Relaxed structures from a DFT study of the midpoint of the slip by 1/6[11-2] on (111) in a random fcc Ag0.5Au0.5 alloy

They can include metastable forms and reference structures, such as a clean host or a free molecule. Learned potentials proposed many of the starting structures, and made any amorphous part.

The alloy (36 Ag and 36 Au atoms), relaxed in r2SCAN with the slip held at 50% of its length:
72
Lattice="8.7247 -5.0372 0 0 10.0744 0 -0.7271 0.4198 14.3256" pbc="T T T"
Au 7.985 -1.27 1.349
Ag 5.09 -1.248 1.326
Ag 0.72 1.266 1.329
Au 6.553 1.262 1.317
Au 2.186 3.771 1.324
Ag 5.099 3.782 1.331
Ag 7.995 3.779 1.34
Au 0.732 6.3 1.342
Au 3.66 6.286 1.341
Ag 6.535 6.295 1.333
Ag 2.196 8.805 1.327
Au 3.644 1.274 1.352
Au 7.986 -2.961 3.716
Au 3.647 -0.434 3.718
Au 6.536 -0.434 3.734
Au 2.195 2.1 3.71
Ag 5.096 2.101 3.706
Au 7.989 2.105 3.702
Ag 0.736 4.612 3.716
Ag 3.643 4.619 3.713
Ag 6.54 4.62 3.723
Ag 2.189 7.135 3.708
Ag 5.089 7.135 3.708
Au 0.727 9.652 3.689
Ag 7.995 -4.615 6.093
Ag 3.64 -2.1 6.091
Ag 6.552 -2.103 6.087
Au 2.186 0.409 6.105
Ag 5.087 0.408 6.097
Au 8.006 0.427 6.076
Au 0.746 2.937 6.088
Ag 3.637 2.932 6.079
Au 6.51 2.943 6.085
Au 2.211 5.468 6.074
Ag 5.092 5.46 6.086
Au 0.717 7.992 6.081
Au 6.549 -3.775 8.454
Ag 5.084 -1.266 8.461
Au 7.993 -1.245 8.459
Ag 3.633 1.247 8.456
Ag 0.713 1.264 8.462
Au 6.527 1.268 8.461
Au 2.199 3.766 8.465
Ag 5.097 3.772 8.461
Ag 7.988 3.792 8.467
Au 0.728 6.316 8.463
Au 3.649 6.298 8.456
Ag 2.169 8.82 8.463
Ag 7.983 -2.933 10.833
Ag 0.725 -0.412 10.844
Au 3.621 -0.418 10.834
Au 6.538 -0.41 10.839
Au 2.182 2.09 10.811
Ag 5.099 2.105 10.832
Ag 7.99 2.104 10.827
Ag 0.72 4.613 10.835
Au 3.659 4.596 10.845
Ag 6.55 4.631 10.839
Au 2.163 7.133 10.832
Au 5.08 7.138 10.85
Ag 6.539 -2.102 13.22
Au 2.189 0.432 13.237
Au 5.1 0.429 13.201
Ag 7.989 0.407 13.219
Au 0.717 2.929 13.187
Ag 3.637 2.94 13.212
Ag 6.542 2.948 13.207
Au 7.992 5.449 13.23
Au 2.179 5.451 13.205
Ag 5.098 5.456 13.215
Au 0.702 7.967 13.203
Ag 3.622 7.974 13.223

The alloy (36 Ag and 36 Au atoms), relaxed in r2SCAN with the slip held at 50% of its length:
72
Lattice="8.7247 -5.0372 0 0 10.0744 0 0 -0.8395 14.3247" pbc="T T T"
Ag 7.28 -4.217 1.249
Au 8.707 -1.703 1.232
Au 7.271 0.85 1.238
Au 4.362 0.862 1.249
Au 2.912 3.388 1.245
Au 1.441 5.872 1.238
Au 4.381 5.868 1.229
Ag 2.924 -1.688 1.268
Ag 5.815 -1.69 1.269
Ag 1.465 0.856 1.267
Ag 5.821 3.36 1.263
Ag 0.014 8.393 1.262
Au 8.72 -4.229 3.703
Au 4.385 -1.696 3.732
Au 7.287 -1.693 3.701
Au 2.929 0.816 3.698
Ag 5.815 0.843 3.684
Au 8.717 0.871 3.679
Ag 1.454 3.341 3.684
Ag 4.348 3.357 3.697
Ag 7.26 3.372 3.708
Ag 2.911 5.878 3.681
Ag 5.815 5.879 3.684
Au 1.458 8.401 3.701
Ag 7.281 -3.36 6.07
Au 2.915 -0.855 6.117
Ag 5.823 -0.848 6.082
Au 1.473 1.679 6.08
Ag 4.362 1.673 6.069
Au 7.236 1.685 6.064
Au 0.01 4.209 6.052
Au 2.93 4.209 6.054
Ag 5.815 4.201 6.064
Ag 8.718 4.199 6.093
Au 1.446 6.732 6.073
Ag 4.368 6.709 6.082
Ag 5.812 -2.523 8.449
Au 8.716 -2.501 8.449
Au 7.256 0.01 8.446
Ag 5.825 2.511 8.449
Au 4.377 5.034 8.436
Au 7.273 5.04 8.441
Au 1.455 5.056 8.446
Ag 1.439 0.008 8.459
Ag 4.361 -0.01 8.453
Au 2.927 2.506 8.455
Ag 8.713 2.532 8.454
Ag 2.9 7.558 8.458
Ag 8.708 -4.194 10.818
Au 4.354 -1.674 10.829
Au 7.258 -1.664 10.836
Au 2.903 0.83 10.816
Ag 5.829 0.846 10.827
Ag 8.723 0.847 10.811
Au 4.382 3.337 10.833
Ag 1.445 3.352 10.816
Ag 7.277 3.369 10.828
Au 2.895 5.876 10.811
Au 5.808 5.876 10.831
Ag 1.453 8.401 10.826
Ag 7.261 -3.371 13.193
Au 2.905 -0.844 13.222
Au 5.819 -0.826 13.219
Ag 8.713 -0.845 13.18
Au 1.433 1.669 13.185
Ag 4.359 1.69 13.189
Ag 7.276 1.691 13.197
Au 2.897 4.204 13.174
Ag 5.829 4.192 13.198
Au 1.447 6.713 13.191
Ag 4.366 6.716 13.206
Au 0.001 9.218 13.212

The alloy (36 Ag and 36 Au atoms), relaxed in r2SCAN with the slip held at 50% of its length:
72
Lattice="8.7247 -5.0372 0 0 10.0744 0 0.7271 0.4198 14.3241" pbc="T T T"
Ag 5.811 -1.685 1.222
Au 8.71 -1.699 1.22
Ag 1.459 0.838 1.243
Au 7.271 0.847 1.223
Au 4.37 0.863 1.228
Ag 8.73 3.348 1.242
Ag 5.824 3.368 1.248
Au 1.463 5.876 1.249
Au 4.382 5.883 1.241
Ag 7.26 5.861 1.226
Ag 2.921 8.395 1.234
Au 2.916 3.37 1.252
Au 8.7 -3.389 3.596
Au 7.252 -0.869 3.612
Au 4.377 -0.833 3.607
Au 2.937 1.706 3.62
Ag 5.829 1.677 3.611
Au 8.717 1.664 3.604
Ag 1.434 4.183 3.622
Ag 4.377 4.213 3.622
Ag 7.285 4.188 3.633
Ag 2.912 6.729 3.627
Ag 5.81 6.708 3.613
Au 1.466 9.236 3.593
Ag 8.016 -2.097 6.04
Ag 0.71 0.415 6.048
Ag 5.083 -2.093 6.055
Au 3.639 0.417 6.079
Ag 6.548 0.403 6.06
Au 2.204 2.941 6.065
Ag 5.094 2.931 6.052
Au 7.959 2.912 6.066
Au 0.751 5.47 6.05
Au 3.666 5.468 6.051
Ag 6.543 5.457 6.062
Au 2.166 8.006 6.076
Au 8.003 -3.772 8.42
Ag 3.629 -1.253 8.444
Ag 6.539 -1.266 8.427
Ag 5.085 1.247 8.436
Ag 2.163 1.265 8.433
Au 7.981 1.261 8.446
Au 0.721 3.793 8.433
Ag 6.551 3.772 8.44
Au 2.187 6.317 8.449
Au 5.104 6.3 8.428
Ag 0.709 8.83 8.441
Au 3.657 3.764 8.453
Au 6.539 -2.938 10.815
Ag 2.177 -0.415 10.807
Au 5.082 -0.415 10.809
Au 7.988 -0.407 10.823
Ag 0.714 2.101 10.803
Au 3.628 2.089 10.801
Ag 6.551 2.108 10.813
Ag 2.172 4.61 10.817
Au 5.108 4.6 10.827
Ag 8.003 4.631 10.815
Ag 0.724 7.145 10.803
Au 3.623 7.13 10.81
Ag 5.09 -2.101 13.184
Ag 7.992 -2.109 13.173
Au 0.723 0.401 13.198
Au 3.632 0.419 13.196
Au 6.548 0.436 13.193
Au 2.161 2.926 13.18
Ag 8.001 2.949 13.184
Ag 5.087 2.951 13.182
Ag 0.721 5.455 13.181
Au 3.627 5.453 13.189
Ag 6.551 5.456 13.185
Au 2.175 7.971 13.178

The alloy (36 Ag and 36 Au atoms), relaxed in r2SCAN with the slip held at 50% of its length:
72
Lattice="8.7247 -5.0372 0 0 10.0744 0 -0.7271 0.4198 14.3245" pbc="T T T"
Ag 2.922 -1.681 1.22
Ag 5.815 -1.682 1.225
Ag 1.451 0.835 1.226
Au 7.274 0.846 1.219
Au 4.375 0.852 1.214
Au -0.013 3.34 1.22
Au 2.916 3.368 1.229
Ag 5.82 3.367 1.227
Au 1.459 5.88 1.227
Au 4.385 5.884 1.228
Ag 7.262 5.867 1.224
Ag 0.002 8.39 1.223
Au 4.374 -0.852 3.61
Au 7.266 -0.862 3.612
Au -0.01 1.658 3.6
Au 2.935 1.68 3.574
Ag 5.819 1.679 3.592
Ag 1.457 4.194 3.602
Ag 4.37 4.209 3.605
Ag 7.27 4.202 3.605
Au -0.01 6.717 3.579
Ag 2.909 6.717 3.602
Ag 5.814 6.715 3.609
Au 1.455 9.231 3.576
Ag 7.292 -2.521 5.987
Ag 0.011 0.008 5.982
Au 2.916 -0.005 5.989
Ag 5.818 -0.012 5.986
Au 1.495 2.512 5.964
Ag 4.375 2.515 5.973
Au 7.234 2.53 5.962
Au -0.003 5.038 5.966
Au 2.932 5.042 5.971
Ag 5.825 5.039 5.981
Au 1.414 7.57 5.964
Ag 4.345 7.553 5.987
Au 6.553 -3.769 8.409
Ag 5.087 -1.257 8.424
Au 7.973 -1.212 8.433
Ag 3.631 1.244 8.419
Ag 0.698 1.278 8.414
Au 6.525 1.293 8.424
Au 2.203 3.741 8.423
Ag 5.09 3.773 8.434
Ag 7.984 3.793 8.414
Au 0.742 6.298 8.426
Au 3.665 6.273 8.427
Ag 2.179 8.801 8.41
Au 5.085 -2.936 10.807
Ag 7.983 -2.932 10.795
Ag 0.728 -0.416 10.782
Au 3.624 -0.416 10.793
Au 6.529 -0.396 10.822
Au 2.171 2.086 10.786
Ag 5.096 2.107 10.806
Ag 7.999 2.107 10.787
Ag 0.724 4.607 10.804
Au 3.648 4.594 10.825
Ag 6.55 4.63 10.802
Au 2.171 7.129 10.791
Ag 3.639 -2.1 13.174
Ag 6.538 -2.109 13.169
Au 2.177 0.419 13.184
Au 5.093 0.434 13.188
Ag 7.991 0.416 13.169
Au 0.704 2.928 13.17
Ag 3.631 2.947 13.171
Ag 6.547 2.947 13.171
Au 7.994 5.438 13.183
Au 2.172 5.458 13.177
Ag 5.1 5.457 13.174
Au 0.721 7.973 13.158

The alloy (36 Ag and 36 Au atoms), relaxed in r2SCAN with the slip held at 50% of its length:
72
Lattice="8.7247 -5.0372 0 0 10.0744 0 0 -0.8395 14.3233" pbc="T T T"
Ag 7.264 -4.21 1.209
Ag 2.92 -1.684 1.215
Ag 5.815 -1.68 1.211
Au 8.709 -1.698 1.211
Ag 1.451 0.834 1.221
Au 7.274 0.847 1.21
Au 4.374 0.859 1.21
Au 2.917 3.368 1.217
Ag 5.822 3.37 1.21
Au 1.459 5.877 1.217
Au 4.385 5.884 1.206
Ag 0.004 8.386 1.216
Ag 5.817 -3.362 3.585
Au 8.714 -3.382 3.589
Au 7.268 -0.863 3.602
Au 1.451 -0.841 3.574
Au 4.376 -0.849 3.595
Au 2.925 1.682 3.574
Ag 5.82 1.68 3.581
Au 8.719 1.681 3.574
Ag 1.456 4.191 3.589
Ag 4.371 4.206 3.585
Ag 7.268 4.201 3.594
Ag 2.915 6.72 3.58
Ag 4.362 2.513 5.949
Au 7.24 2.526 5.947
Au 2.932 5.054 5.932
Ag 4.37 -2.516 5.961
Ag 7.281 -2.527 5.966
Ag 0.001 0.001 5.974
Au 2.914 -0.007 5.978
Ag 5.815 -0.014 5.972
Au 1.469 2.519 5.964
Au 0.005 5.04 5.954
Ag 5.818 5.034 5.958
Au 1.446 7.573 5.96
Au 7.27 -4.22 8.32
Ag 2.909 -1.665 8.341
Ag 4.353 0.836 8.339
Au 7.257 0.849 8.326
Ag 1.449 0.86 8.348
Ag 5.816 3.337 8.342
Au 2.924 3.362 8.328
Au 1.462 5.901 8.339
Au 4.369 5.882 8.313
Ag 5.819 -1.686 8.352
Au 8.708 -1.673 8.362
Ag 8.718 3.363 8.352
Ag 8.705 -4.217 10.777
Au 7.28 -1.653 10.82
Au 4.362 -1.649 10.791
Au 2.895 0.813 10.785
Ag 8.724 0.848 10.765
Ag 5.825 0.855 10.772
Ag 1.457 3.329 10.784
Au 4.357 3.34 10.787
Ag 7.258 3.368 10.795
Au 2.904 5.878 10.777
Au 5.812 5.895 10.772
Ag 1.454 8.395 10.784
Ag 5.819 4.203 13.148
Au 1.448 6.71 13.145
Ag 7.266 -3.371 13.156
Au 2.905 -0.847 13.194
Au 5.826 -0.819 13.176
Au 1.428 1.664 13.162
Ag 4.358 1.69 13.153
Ag 7.272 1.687 13.157
Ag 0 4.198 13.159
Au 2.9 4.199 13.159
Au 8.717 4.173 13.175
Ag 4.368 6.72 13.157

The alloy (36 Ag and 36 Au atoms), relaxed in r2SCAN with the slip held at 50% of its length:
72
Lattice="8.7247 -5.0372 0 0 10.0744 0 0.7271 0.4198 14.3226" pbc="T T T"
Ag 5.815 -1.68 1.199
Au 8.715 -1.695 1.204
Ag 1.454 0.83 1.2
Au 4.372 0.856 1.188
Au 7.275 0.852 1.203
Au 2.916 3.361 1.209
Ag 5.819 3.369 1.197
Ag 8.724 3.351 1.205
Au 1.464 5.877 1.212
Au 4.382 5.881 1.195
Ag 7.261 5.87 1.202
Ag 2.92 8.394 1.198
Au 8.717 -3.383 3.576
Au 7.268 -0.86 3.586
Au 4.374 -0.85 3.578
Au 2.924 1.679 3.563
Ag 5.817 1.682 3.568
Au 8.718 1.682 3.564
Ag 1.459 4.194 3.584
Ag 4.37 4.207 3.578
Ag 7.267 4.199 3.585
Ag 2.916 6.719 3.576
Ag 5.815 6.712 3.572
Au 1.452 9.232 3.559
Ag 7.281 -2.523 5.942
Au 8.731 0.006 5.94
Au 1.474 2.517 5.95
Ag 4.362 2.513 5.941
Au 7.237 2.521 5.943
Au 2.936 5.048 5.939
Ag 5.819 5.039 5.947
Au 1.442 7.573 5.947
Au 2.913 -0.008 5.967
Ag 5.815 -0.013 5.952
Ag 8.723 5.041 5.959
Ag 4.369 7.556 5.95
Ag 5.818 -1.684 8.32
Au 8.719 -1.667 8.326
Ag 1.446 0.849 8.334
Ag 4.359 0.83 8.318
Au 7.252 0.844 8.32
Au 2.926 3.349 8.332
Ag 5.822 3.349 8.322
Ag 8.713 3.371 8.329
Au 1.456 5.897 8.329
Au 4.375 5.882 8.313
Au 7.276 5.877 8.311
Ag 2.894 8.398 8.317
Ag 8.712 -3.368 10.704
Au 4.341 -0.84 10.67
Au 7.265 -0.829 10.723
Au 2.923 1.69 10.696
Ag 5.829 1.678 10.7
Ag 8.718 1.677 10.692
Ag 1.444 4.188 10.707
Au 4.389 4.199 10.702
Ag 7.269 4.203 10.7
Au 2.884 6.715 10.705
Au 5.816 6.724 10.704
Ag 1.444 9.239 10.704
Ag 5.099 -2.093 13.14
Ag 8.002 -2.091 13.144
Au 3.636 0.405 13.143
Au 2.146 2.915 13.149
Ag 5.084 2.944 13.135
Ag 7.998 2.949 13.133
Au 3.625 5.438 13.147
Ag 0.726 5.461 13.145
Ag 6.552 5.472 13.14
Au 0.705 0.4 13.162
Au 6.561 0.441 13.16
Au 2.174 7.965 13.154

The alloy (36 Ag and 36 Au atoms), relaxed in r2SCAN with the slip held at 50% of its length:
72
Lattice="8.7249 -5.0373 0 0 10.0746 0 -0.7271 0.4198 14.3242" pbc="T T T"
Au 6.525 -3.764 1.344
Au 5.072 -1.259 1.334
Ag 7.991 -1.258 1.33
Au 3.673 1.247 1.337
Ag 0.735 1.259 1.314
Au 6.574 1.259 1.335
Au 2.199 3.761 1.326
Ag 5.098 3.788 1.34
Ag 7.992 3.787 1.333
Ag 0.726 6.288 1.332
Ag 2.176 8.809 1.333
Au 3.61 6.303 1.358
Ag 5.077 -2.929 3.73
Au 7.99 -2.942 3.698
Au 3.647 -0.425 3.732
Ag 6.548 -0.422 3.711
Au 2.194 2.091 3.701
Ag 5.101 2.111 3.711
Ag 8.002 2.09 3.703
Ag 0.728 4.601 3.701
Au 3.624 4.632 3.733
Au 6.535 4.614 3.717
Ag 2.172 7.131 3.723
Au 0.726 9.632 3.691
Ag 3.644 -2.094 6.089
Ag 6.554 -2.097 6.089
Au 2.197 0.41 6.093
Ag 5.099 0.413 6.087
Au 7.991 0.414 6.074
Au 0.727 2.932 6.078
Ag 3.63 2.934 6.086
Au 6.519 2.93 6.087
Ag 2.169 5.458 6.092
Ag 5.079 5.466 6.088
Au 7.984 5.452 6.101
Au 0.717 7.958 6.089
Ag 0.726 1.256 8.448
Au 6.538 -3.757 8.469
Au 2.203 -1.251 8.458
Ag 5.101 -1.258 8.469
Ag 7.997 -1.255 8.458
Ag 3.641 1.253 8.467
Ag 6.528 1.256 8.452
Au 2.18 3.766 8.455
Au 5.072 3.771 8.462
Ag 7.984 3.783 8.462
Au 0.718 6.296 8.467
Au 3.641 6.308 8.452
Ag 5.093 -2.93 10.847
Ag 7.994 -2.935 10.828
Au 0.743 -0.401 10.811
Ag 6.53 -0.424 10.839
Au 2.192 2.106 10.837
Ag 5.086 2.087 10.842
Au 7.981 2.086 10.817
Au 0.711 4.617 10.829
Ag 3.635 4.622 10.845
Au 6.54 4.611 10.821
Au 2.202 7.152 10.842
Ag 3.641 -0.408 10.852
Au 8.023 -4.621 13.208
Ag 3.641 -2.102 13.22
Ag 6.543 -2.112 13.219
Ag 5.092 0.405 13.219
Ag 7.996 0.422 13.205
Ag 2.176 0.45 13.217
Ag 3.635 2.943 13.22
Au 6.544 2.916 13.211
Au 0.696 2.971 13.201
Au 5.124 5.444 13.213
Au 2.191 5.48 13.217
Au 0.731 7.994 13.214

The alloy (36 Ag and 36 Au atoms), relaxed in r2SCAN with the slip held at 50% of its length:
72
Lattice="8.7249 -5.0373 0 0 10.0746 0 0 -0.8396 14.3254" pbc="T T T"
Au 4.339 0.832 1.232
Au 7.272 0.813 1.232
Au 2.92 3.385 1.245
Ag 1.462 5.876 1.241
Au 4.378 5.866 1.221
Au 7.282 -4.192 1.252
Ag 2.911 -1.685 1.268
Au 5.798 -1.686 1.265
Ag 8.718 -1.655 1.253
Ag 1.459 0.879 1.253
Ag 5.832 3.333 1.271
Ag 0.002 8.38 1.267
Au 8.713 -4.199 3.681
Au 4.381 -1.678 3.735
Ag 7.273 -1.682 3.701
Au 2.924 0.811 3.704
Ag 8.722 0.831 3.674
Ag 5.818 0.864 3.681
Ag 1.459 3.335 3.683
Au 4.345 3.372 3.718
Au 7.264 3.362 3.718
Ag 2.914 5.88 3.679
Ag 5.805 5.879 3.691
Au 1.451 8.37 3.697
Ag 7.277 -3.357 6.074
Au 2.925 -0.855 6.106
Ag 5.828 -0.839 6.074
Au 8.717 -0.844 6.053
Au 1.454 1.672 6.067
Ag 4.356 1.677 6.079
Au 7.247 1.664 6.078
Ag 2.894 4.203 6.069
Ag 5.804 4.208 6.071
Au 8.711 4.196 6.098
Au 1.447 6.694 6.073
Ag 4.373 6.719 6.073
Ag 8.723 -2.517 8.444
Ag 1.453 -0.002 8.447
Ag 7.258 -0.006 8.444
Au 2.906 2.509 8.441
Au 1.442 5.034 8.45
Au 4.368 5.048 8.433
Ag 5.827 -2.517 8.453
Ag 4.371 -0.003 8.457
Au 5.804 2.513 8.451
Ag 8.712 2.526 8.452
Au 7.265 5.059 8.46
Au 2.925 7.56 8.454
Ag 8.721 -4.193 10.825
Ag 4.369 -1.668 10.832
Ag 7.258 -1.682 10.826
Au 2.92 0.843 10.827
Ag 5.818 0.827 10.829
Au 8.712 0.832 10.809
Au 1.434 3.355 10.814
Ag 4.365 3.357 10.819
Au 7.27 3.353 10.824
Au 2.926 5.894 10.823
Ag 5.822 5.884 10.829
Au 1.459 8.417 10.817
Ag 7.264 -3.353 13.202
Ag 5.805 -0.854 13.202
Ag 2.901 -0.829 13.201
Au 1.44 1.709 13.199
Ag 4.368 1.673 13.198
Au 7.274 1.658 13.2
Ag 0 4.206 13.185
Au 2.917 4.213 13.173
Au 5.838 4.178 13.186
Au 1.472 6.737 13.221
Ag 4.371 6.717 13.188
Au 0.018 9.248 13.223

The alloy (36 Ag and 36 Au atoms), relaxed in r2SCAN with the slip held at 50% of its length:
72
Lattice="8.7249 -5.0373 0 0 10.0746 0 0.7271 0.4198 14.3249" pbc="T T T"
Au 5.801 -1.679 1.229
Au 4.36 0.837 1.218
Au 7.288 0.83 1.234
Ag 1.457 0.854 1.236
Ag 5.834 3.345 1.224
Ag 8.737 3.35 1.238
Au 2.907 3.364 1.237
Ag 1.459 5.872 1.249
Au 4.359 5.879 1.231
Au 7.268 5.881 1.231
Ag 2.91 8.401 1.24
Ag 8.719 -1.675 1.251
Au 8.704 -3.38 3.611
Ag 7.266 -0.853 3.612
Au 4.379 -0.828 3.616
Au 2.927 1.697 3.613
Ag 5.819 1.681 3.608
Ag 8.716 1.664 3.612
Ag 1.451 4.181 3.631
Au 4.372 4.213 3.612
Au 7.263 4.179 3.606
Ag 2.909 6.727 3.618
Ag 5.808 6.714 3.618
Au 1.455 9.225 3.603
Ag 5.082 -2.095 6.042
Ag 8.016 -2.096 6.049
Au 0.718 0.419 6.08
Au 3.654 0.409 6.068
Ag 6.555 0.416 6.052
Au 2.203 2.924 6.08
Ag 5.091 2.942 6.056
Au 7.957 2.93 6.062
Au 0.718 5.446 6.054
Ag 3.625 5.45 6.053
Ag 6.545 5.472 6.056
Au 2.144 7.957 6.069
Au 7.996 -3.755 8.45
Au 3.652 -1.252 8.435
Ag 6.552 -1.261 8.429
Ag 2.182 1.251 8.44
Ag 5.096 1.254 8.438
Ag 7.983 1.255 8.432
Ag 0.726 3.778 8.436
Au 3.64 3.771 8.446
Au 6.528 3.776 8.44
Au 2.171 6.295 8.442
Au 5.093 6.311 8.413
Ag 0.708 8.82 8.444
Ag 6.55 -2.929 10.813
Au 2.187 -0.402 10.804
Ag 5.098 -0.41 10.815
Ag 7.984 -0.423 10.812
Ag 0.726 2.106 10.816
Au 3.646 2.1 10.813
Ag 6.542 2.088 10.812
Au 2.16 4.617 10.812
Ag 5.092 4.62 10.812
Au 7.995 4.615 10.811
Au 0.714 7.125 10.8
Au 3.654 7.149 10.815
Ag 5.097 -2.102 13.175
Ag 7.991 -2.093 13.19
Au 0.742 0.435 13.202
Ag 3.633 0.433 13.182
Ag 6.538 0.412 13.186
Ag 5.093 2.931 13.185
Au 8.004 2.919 13.18
Au 2.166 2.965 13.192
Au 6.557 5.445 13.173
Ag 0.727 5.463 13.184
Au 3.644 5.464 13.183
Au 2.202 7.992 13.204

The alloy (36 Ag and 36 Au atoms), relaxed in r2SCAN with the slip held at 50% of its length:
72
Lattice="8.7249 -5.0373 0 0 10.0746 0 -0.7271 0.4198 14.3223" pbc="T T T"
Au 7.27 -4.185 1.229
Ag 2.911 -1.679 1.225
Au 5.801 -1.673 1.227
Au 4.362 0.833 1.218
Au 7.288 0.83 1.22
Ag 1.454 0.851 1.225
Ag 5.831 3.348 1.219
Ag -0.008 3.365 1.231
Au 2.909 3.358 1.23
Ag 1.459 5.871 1.223
Au 4.36 5.878 1.223
Ag 0.009 8.388 1.218
Au 4.373 -0.841 3.624
Ag 7.269 -0.845 3.603
Au -0.011 1.678 3.599
Au 2.921 1.681 3.606
Ag 5.82 1.687 3.591
Ag 1.45 4.188 3.604
Au 4.357 4.213 3.612
Au 7.265 4.192 3.58
Ag 0.006 6.703 3.576
Ag 2.905 6.708 3.602
Ag 5.805 6.721 3.608
Au 1.46 9.21 3.573
Ag 7.273 -2.527 5.991
Au 2.913 -0.003 5.994
Ag 5.818 -0.004 5.981
Au 1.442 2.527 5.979
Ag 4.366 2.521 5.984
Au 7.255 2.511 5.95
Au -0.019 5.044 5.959
Ag 2.907 5.036 5.985
Ag 5.823 5.031 5.981
Au 1.447 7.537 5.97
Ag 4.367 7.551 5.976
Au -0.01 10.064 5.972
Au 6.527 -3.749 8.435
Au 2.206 -1.264 8.426
Ag 5.101 -1.25 8.424
Ag 7.989 -1.25 8.421
Ag 0.712 1.243 8.408
Ag 3.648 1.255 8.425
Ag 6.536 1.282 8.403
Au 2.184 3.744 8.423
Au 5.072 3.79 8.43
Ag 7.979 3.786 8.407
Au 0.732 6.276 8.427
Au 3.641 6.305 8.424
Ag 5.093 -2.925 10.814
Ag 7.994 -2.933 10.798
Au 0.736 -0.403 10.779
Ag 3.644 -0.409 10.805
Ag 6.53 -0.416 10.799
Au 2.191 2.096 10.797
Ag 5.091 2.089 10.799
Au 7.989 2.09 10.776
Au 0.707 4.61 10.798
Ag 3.633 4.617 10.811
Au 6.545 4.616 10.801
Au 2.197 7.148 10.811
Au 8.016 -4.601 13.185
Ag 3.643 -2.101 13.17
Ag 6.537 -2.092 13.179
Ag 2.178 0.435 13.17
Ag 5.082 0.412 13.176
Ag 7.998 0.426 13.163
Ag 3.639 2.928 13.176
Au 6.548 2.918 13.165
Au 0.712 2.964 13.177
Au 5.106 5.445 13.168
Au 2.19 5.462 13.175
Au 0.745 7.993 13.183

The alloy (36 Ag and 36 Au atoms), relaxed in r2SCAN with the slip held at 50% of its length:
72
Lattice="8.7249 -5.0373 0 0 10.0746 0 0 -0.8396 14.3261" pbc="T T T"
Au 7.27 -4.189 1.216
Ag 2.91 -1.678 1.213
Au 5.801 -1.676 1.208
Ag 8.714 -1.671 1.215
Ag 1.454 0.847 1.213
Au 4.365 0.833 1.205
Au 7.286 0.83 1.209
Au 2.912 3.358 1.216
Ag 5.835 3.351 1.208
Ag 1.456 5.873 1.211
Au 4.362 5.88 1.206
Ag 0.008 8.389 1.214
Ag 5.807 -3.353 3.594
Au 8.714 -3.359 3.578
Au 1.453 -0.865 3.57
Au 4.376 -0.844 3.605
Ag 7.272 -0.841 3.585
Au 2.922 1.678 3.581
Ag 5.822 1.689 3.585
Ag 1.451 4.187 3.582
Au 4.357 4.212 3.597
Au 7.264 4.194 3.585
Ag -0.001 6.703 3.575
Ag 2.907 6.709 3.584
Au 8.712 -5.043 5.977
Ag 4.37 -2.517 5.961
Ag 7.279 -2.512 5.959
Au 2.924 -0.003 5.962
Ag 5.823 -0.008 5.966
Au 8.716 -0.006 5.954
Au 1.452 2.514 5.952
Ag 4.36 2.514 5.968
Au 7.249 2.506 5.962
Ag 2.901 5.039 5.954
Ag 5.805 5.04 5.961
Au 1.442 7.539 5.951
Au 7.265 -4.169 8.335
Au 2.908 -1.667 8.32
Ag 5.82 -1.685 8.346
Ag 1.457 0.843 8.336
Ag 7.26 0.829 8.331
Au 2.908 3.347 8.323
Au 5.812 3.338 8.348
Ag 0.009 3.366 8.345
Ag 8.708 3.373 8.348
Au 1.458 5.886 8.33
Au 4.362 5.882 8.337
Ag 4.36 0.824 8.355
Ag 8.72 -4.191 10.775
Ag 4.354 -1.665 10.785
Ag 7.27 -1.679 10.788
Au 2.919 0.845 10.802
Ag 5.821 0.821 10.79
Au 8.722 0.832 10.756
Au 1.457 3.34 10.784
Ag 4.359 3.358 10.783
Au 7.261 3.352 10.788
Au 2.912 5.886 10.801
Ag 5.82 5.893 10.781
Au 1.459 8.428 10.773
Ag 0.003 4.206 13.149
Au 5.83 4.19 13.147
Ag 4.37 6.715 13.148
Ag 7.264 -3.352 13.163
Ag 5.811 -0.85 13.161
Ag 2.906 -0.828 13.17
Au 1.438 1.702 13.179
Ag 4.371 1.672 13.167
Au 7.277 1.656 13.159
Au 2.919 4.202 13.171
Au 1.469 6.737 13.178
Au 0.012 9.253 13.174

The alloy (36 Ag and 36 Au atoms), relaxed in r2SCAN with the slip held at 50% of its length:
72
Lattice="8.7249 -5.0373 0 0 10.0746 0 0.7271 0.4198 14.3223" pbc="T T T"
Au 5.805 -1.672 1.201
Ag 8.718 -1.676 1.198
Ag 1.457 0.849 1.202
Au 4.364 0.838 1.193
Au 7.289 0.829 1.197
Ag 8.73 3.345 1.203
Au 2.907 3.36 1.198
Ag 5.831 3.352 1.201
Ag 1.457 5.868 1.197
Au 4.361 5.881 1.197
Au 7.271 5.886 1.213
Ag 2.909 8.399 1.205
Au 8.714 -3.36 3.572
Au 4.374 -0.842 3.592
Ag 7.275 -0.842 3.574
Au 2.923 1.677 3.572
Ag 5.824 1.687 3.571
Ag 8.727 1.667 3.567
Ag 1.452 4.185 3.572
Au 4.356 4.212 3.583
Au 7.264 4.193 3.574
Ag 2.905 6.71 3.574
Ag 5.805 6.725 3.583
Au 1.451 9.21 3.563
Ag 5.825 -0.006 5.949
Au 8.717 -0.007 5.937
Au 1.452 2.511 5.942
Ag 4.358 2.517 5.947
Au 7.248 2.51 5.946
Ag 2.898 5.04 5.949
Ag 5.804 5.047 5.941
Ag 4.371 7.563 5.949
Ag 7.276 -2.517 5.951
Au 2.924 -0.011 5.959
Au 8.712 5.03 5.97
Au 1.447 7.536 5.953
Ag 5.83 -1.678 8.336
Ag 8.719 -1.68 8.32
Ag 1.454 0.837 8.316
Ag 4.368 0.834 8.323
Ag 7.256 0.836 8.313
Au 2.903 3.351 8.307
Au 5.802 3.351 8.315
Ag 8.716 3.366 8.331
Au 1.444 5.878 8.33
Au 4.369 5.89 8.313
Au 7.263 5.891 8.331
Au 2.927 8.403 8.329
Ag 8.719 -3.368 10.701
Ag 4.376 -0.826 10.707
Ag 7.262 -0.838 10.714
Au 2.918 1.698 10.691
Ag 5.808 1.668 10.702
Au 8.709 1.676 10.682
Au 1.423 4.195 10.69
Ag 4.355 4.194 10.693
Au 7.261 4.18 10.698
Au 2.936 6.732 10.715
Ag 5.83 6.716 10.709
Au 1.476 9.268 10.698
Ag 5.102 -2.095 13.137
Ag 7.993 -2.108 13.15
Ag 3.64 0.443 13.14
Ag 6.527 0.415 13.149
Ag 5.09 2.945 13.147
Au 7.989 2.911 13.143
Au 2.171 2.962 13.139
Au 6.566 5.449 13.138
Ag 0.723 5.459 13.131
Au 3.647 5.467 13.139
Au 0.742 0.421 13.174
Au 2.204 7.997 13.163
